Relaxed structures from a DFT study of cyclo[C(CH3)(SiI)CHCHCHCH] adsorbed on Si-terminated ZrSi2(021) (axes c < a < b)

They can include metastable forms and reference structures, such as a clean host or a free molecule. Learned potentials proposed many of the starting structures, and made any amorphous part.

A slab (C6H7ISi37Zr18), relaxed in rev-vdW-DF2 with the first 30 atoms held:
69
Lattice="9.9472 0 0 -3.7619 9.2084 0 0 0 27.5" pbc="T T F"
Si 2.498 0.55 6
Si 4.559 3.619 6
Si 6.621 6.689 6
Si 7.399 1.712 6.352
Si -0.487 4.781 6.352
Si 1.575 7.851 6.352
Zr 9.669 0.187 7.045
Zr 1.783 3.256 7.045
Zr 3.845 6.326 7.045
Zr 4.782 1.242 7.301
Zr 6.844 4.311 7.301
Zr -1.041 7.381 7.301
Si -0.833 2.787 7.993
Si 1.229 5.856 7.993
Si 3.291 8.926 7.993
Si 2.007 0.879 8.345
Si 4.068 3.949 8.345
Si 6.13 7.018 8.345
Si 5.917 2.707 9.291
Si -1.969 5.777 9.291
Si 0.093 8.846 9.291
Si 8.756 0.8 9.642
Si 0.871 3.869 9.642
Si 2.932 6.939 9.642
Zr 3.141 2.345 10.335
Zr 5.202 5.414 10.335
Zr -2.683 8.484 10.335
Zr 6.14 0.33 10.591
Zr 8.202 3.4 10.591
Zr 0.316 6.469 10.591
Si 0.51 1.87 11.294
Si 2.572 4.957 11.262
Si 4.622 8.011 11.27
Si 5.425 3.062 11.636
Si -2.487 6.104 11.661
Si -0.409 9.172 11.653
Si 7.244 1.823 12.58
Si -0.648 4.871 12.592
Si 1.391 7.987 12.655
Si 2.272 3.016 12.962
Si 4.313 5.998 12.965
Si -3.583 9.033 13.014
Zr 4.561 1.449 13.615
Zr 6.619 4.446 13.649
Zr -1.282 7.477 13.624
Zr 3.725 8.618 13.839
Zr -0.38 2.479 13.898
Zr 1.675 5.561 13.85
Si 1.93 0.933 14.387
Si 3.898 4.112 14.542
Si 5.891 7.066 14.507
Si 6.992 1.93 14.934
Si -0.869 5.028 14.927
Si 1.189 7.994 15.059
H -0.295 1.502 16.027
C 0.821 1.589 16.057
Si 4.35 0.791 16.211
C 1.597 0.33 16.289
H -2.698 8.585 16.358
C 1.429 2.593 16.939
H 1.097 3.629 16.987
C 2.687 0.623 17.289
C 2.443 2.05 17.657
I 6.121 1.268 18.028
H -0.766 7.808 18.032
H 3.065 2.588 18.374
C -0.965 8.816 18.427
H -1.909 8.788 18.996
H -0.154 9.078 19.119

A slab (C6H7ISi37Zr18), relaxed in rev-vdW-DF2 with the first 30 atoms held:
69
Lattice="9.9472 0 0 -3.7619 9.2084 0 0 0 27.5" pbc="T T F"
Si 2.498 0.55 6
Si 4.559 3.619 6
Si 6.621 6.689 6
Si 7.399 1.712 6.352
Si -0.487 4.781 6.352
Si 1.575 7.851 6.352
Zr 9.669 0.187 7.045
Zr 1.783 3.256 7.045
Zr 3.845 6.326 7.045
Zr 4.782 1.242 7.301
Zr 6.844 4.311 7.301
Zr -1.041 7.381 7.301
Si -0.833 2.787 7.993
Si 1.229 5.856 7.993
Si 3.291 8.926 7.993
Si 2.007 0.879 8.345
Si 4.068 3.949 8.345
Si 6.13 7.018 8.345
Si 5.917 2.707 9.291
Si -1.969 5.777 9.291
Si 0.093 8.846 9.291
Si 8.756 0.8 9.642
Si 0.871 3.869 9.642
Si 2.932 6.939 9.642
Zr 3.141 2.345 10.335
Zr 5.202 5.414 10.335
Zr -2.683 8.484 10.335
Zr 6.14 0.33 10.591
Zr 8.202 3.4 10.591
Zr 0.316 6.469 10.591
Si 0.513 1.893 11.291
Si 2.564 4.943 11.269
Si 4.627 8.01 11.297
Si 3.382 0.001 11.618
Si 7.46 6.07 11.628
Si 5.405 3.06 11.685
Si 7.255 1.816 12.578
Si -0.669 4.9 12.616
Si 1.412 7.952 12.613
Si 2.27 2.952 12.972
Si -3.581 9.113 12.977
Si 4.342 5.986 13.119
Zr -1.24 7.553 13.452
Zr 4.567 1.407 13.641
Zr 6.619 4.436 13.681
Zr 1.672 5.53 13.834
Zr -0.404 2.547 13.899
Zr 3.707 8.634 13.856
Si 6.13 7.164 14.445
Si 1.778 0.963 14.483
Si 3.832 3.996 14.532
Si 7.042 1.93 14.909
Si 1.117 7.999 14.986
Si -0.789 5.174 15.056
Si -1.127 8.533 16.023
C 6.297 7.117 16.41
H 4.929 5.295 16.615
C 5.954 5.669 16.6
C 7.069 4.917 16.813
C -1.641 5.75 16.782
H 5.616 7.819 16.915
H 7.068 3.847 17.02
C -2.192 7.203 16.991
I 3.757 0.947 17.64
H -0.896 5.486 17.552
C -2.284 7.489 18.499
H -2.73 8.478 18.687
H 7.039 6.73 18.998
H -1.288 7.475 18.967

A slab (C6H7ISi37Zr18), relaxed in rev-vdW-DF2 with the first 30 atoms held:
69
Lattice="9.9472 0 0 -3.7619 9.2084 0 0 0 27.5" pbc="T T F"
Si 2.498 0.55 6
Si 4.559 3.619 6
Si 6.621 6.689 6
Si 7.399 1.712 6.352
Si -0.487 4.781 6.352
Si 1.575 7.851 6.352
Zr 9.669 0.187 7.045
Zr 1.783 3.256 7.045
Zr 3.845 6.326 7.045
Zr 4.782 1.242 7.301
Zr 6.844 4.311 7.301
Zr -1.041 7.381 7.301
Si -0.833 2.787 7.993
Si 1.229 5.856 7.993
Si 3.291 8.926 7.993
Si 2.007 0.879 8.345
Si 4.068 3.949 8.345
Si 6.13 7.018 8.345
Si 5.917 2.707 9.291
Si -1.969 5.777 9.291
Si 0.093 8.846 9.291
Si 8.756 0.8 9.642
Si 0.871 3.869 9.642
Si 2.932 6.939 9.642
Zr 3.141 2.345 10.335
Zr 5.202 5.414 10.335
Zr -2.683 8.484 10.335
Zr 6.14 0.33 10.591
Zr 8.202 3.4 10.591
Zr 0.316 6.469 10.591
Si 0.506 1.886 11.268
Si 2.576 4.963 11.286
Si 4.633 8.031 11.269
Si 5.428 3.042 11.648
Si -0.402 9.18 11.65
Si -2.468 6.123 11.66
Si 7.224 1.827 12.599
Si -0.634 4.887 12.585
Si 1.417 7.948 12.588
Si -3.612 9.06 12.924
Si 2.197 2.881 12.957
Si 4.339 6.039 13.025
Zr 6.646 4.473 13.642
Zr -1.26 7.527 13.629
Zr 4.569 1.382 13.672
Zr -0.421 2.491 13.835
Zr 1.67 5.535 13.874
Zr 3.733 8.639 13.855
Si 3.964 3.989 14.389
Si 1.758 0.957 14.491
Si 6.021 7.225 14.496
Si -0.868 5.022 14.92
Si 1.208 8.107 14.941
Si 7.021 1.953 14.951
Si 3.382 1.548 16.1
C 3.08 4.435 16.16
H 2.169 5.089 16.164
H 4.648 6.06 16.182
C 4.355 5.062 16.513
H 0.77 3.053 17.147
C 2.939 3.218 17.101
C 5 4.311 17.522
C 1.61 3.149 17.852
C 4.181 3.276 17.911
H 5.988 4.532 17.922
I -0.424 8.95 17.91
H 1.463 4.066 18.449
H 1.587 2.286 18.532
H 4.41 2.546 18.687

A slab (C6H7ISi37Zr18), relaxed in rev-vdW-DF2 with the first 30 atoms held:
69
Lattice="9.9472 0 0 -3.7619 9.2084 0 0 0 27.5" pbc="T T F"
Si 2.498 0.55 6
Si 4.559 3.619 6
Si 6.621 6.689 6
Si 7.399 1.712 6.352
Si -0.487 4.781 6.352
Si 1.575 7.851 6.352
Zr 9.669 0.187 7.045
Zr 1.783 3.256 7.045
Zr 3.845 6.326 7.045
Zr 4.782 1.242 7.301
Zr 6.844 4.311 7.301
Zr -1.041 7.381 7.301
Si -0.833 2.787 7.993
Si 1.229 5.856 7.993
Si 3.291 8.926 7.993
Si 2.007 0.879 8.345
Si 4.068 3.949 8.345
Si 6.13 7.018 8.345
Si 5.917 2.707 9.291
Si -1.969 5.777 9.291
Si 0.093 8.846 9.291
Si 8.756 0.8 9.642
Si 0.871 3.869 9.642
Si 2.932 6.939 9.642
Zr 3.141 2.345 10.335
Zr 5.202 5.414 10.335
Zr -2.683 8.484 10.335
Zr 6.14 0.33 10.591
Zr 8.202 3.4 10.591
Zr 0.316 6.469 10.591
Si 0.507 1.886 11.299
Si 2.565 4.949 11.294
Si 4.635 8.032 11.295
Si 5.433 2.998 11.602
Si -2.42 6.115 11.601
Si -0.406 9.18 11.642
Si 7.269 1.788 12.61
Si -0.603 4.872 12.606
Si 1.435 7.944 12.576
Si 4.34 5.992 13.011
Si 2.278 2.933 13.117
Si -3.554 9.06 13.117
Zr 6.697 4.414 13.446
Zr 4.561 1.366 13.587
Zr -1.242 7.537 13.588
Zr -0.374 2.478 13.879
Zr 1.686 5.595 13.88
Zr 3.705 8.603 13.878
Si 4.112 4.017 14.465
Si 6.076 6.951 14.468
Si 1.855 0.981 14.566
Si 1.127 8.151 14.888
Si 6.969 1.967 14.983
Si -0.889 5.076 14.975
Si 7.038 4.166 16.131
C 4.158 4.631 16.366
C 3.306 5.856 16.389
C 5.521 6.661 16.368
C 4.065 6.986 16.391
H 2.207 5.835 16.459
H 3.668 8.011 16.459
C 5.542 5.173 16.886
H 3.779 3.799 16.982
H 6.146 7.326 16.987
I 8.455 3.267 18.035
C 5.514 5.191 18.422
H 5.436 4.171 18.829
H 6.429 5.644 18.831
H 4.65 5.773 18.783

A slab (C6H7ISi37Zr18), relaxed in rev-vdW-DF2 with the first 30 atoms held:
69
Lattice="9.9472 0 0 -3.7619 9.2084 0 0 0 27.5" pbc="T T F"
Si 2.498 0.55 6
Si 4.559 3.619 6
Si 6.621 6.689 6
Si 7.399 1.712 6.352
Si -0.487 4.781 6.352
Si 1.575 7.851 6.352
Zr 9.669 0.187 7.045
Zr 1.783 3.256 7.045
Zr 3.845 6.326 7.045
Zr 4.782 1.242 7.301
Zr 6.844 4.311 7.301
Zr -1.041 7.381 7.301
Si -0.833 2.787 7.993
Si 1.229 5.856 7.993
Si 3.291 8.926 7.993
Si 2.007 0.879 8.345
Si 4.068 3.949 8.345
Si 6.13 7.018 8.345
Si 5.917 2.707 9.291
Si -1.969 5.777 9.291
Si 0.093 8.846 9.291
Si 8.756 0.8 9.642
Si 0.871 3.869 9.642
Si 2.932 6.939 9.642
Zr 3.141 2.345 10.335
Zr 5.202 5.414 10.335
Zr -2.683 8.484 10.335
Zr 6.14 0.33 10.591
Zr 8.202 3.4 10.591
Zr 0.316 6.469 10.591
Si 0.502 1.874 11.269
Si 2.565 4.941 11.296
Si 4.636 8.032 11.291
Si 5.398 3.001 11.628
Si -2.442 6.14 11.617
Si -0.419 9.199 11.685
Si 7.215 1.831 12.617
Si -0.65 4.883 12.613
Si 1.431 7.955 12.578
Si 4.303 6.044 12.976
Si -3.554 9.091 12.973
Si 2.28 2.917 13.118
Zr 6.645 4.484 13.451
Zr -1.257 7.546 13.641
Zr 4.557 1.366 13.682
Zr -0.39 2.46 13.835
Zr 1.645 5.565 13.855
Zr 3.719 8.686 13.899
Si 4.067 4.096 14.442
Si 1.77 0.927 14.532
Si 5.9 7.101 14.482
Si 1.219 8.069 14.909
Si -0.946 4.93 14.987
Si 7.096 2.106 15.058
Si 6.756 5.462 16.023
C 4.233 4.049 16.407
H 2.862 2.23 16.608
C 3.888 2.602 16.594
C 5.002 1.847 16.808
C 6.241 2.68 16.782
H 3.552 4.752 16.91
H 4.997 0.778 17.017
C 5.69 4.133 16.991
H 6.981 2.414 17.555
I -2.073 7.087 17.641
C 5.595 4.419 18.499
H 5.141 5.404 18.685
H 4.978 3.654 18.998
H 6.592 4.414 18.965
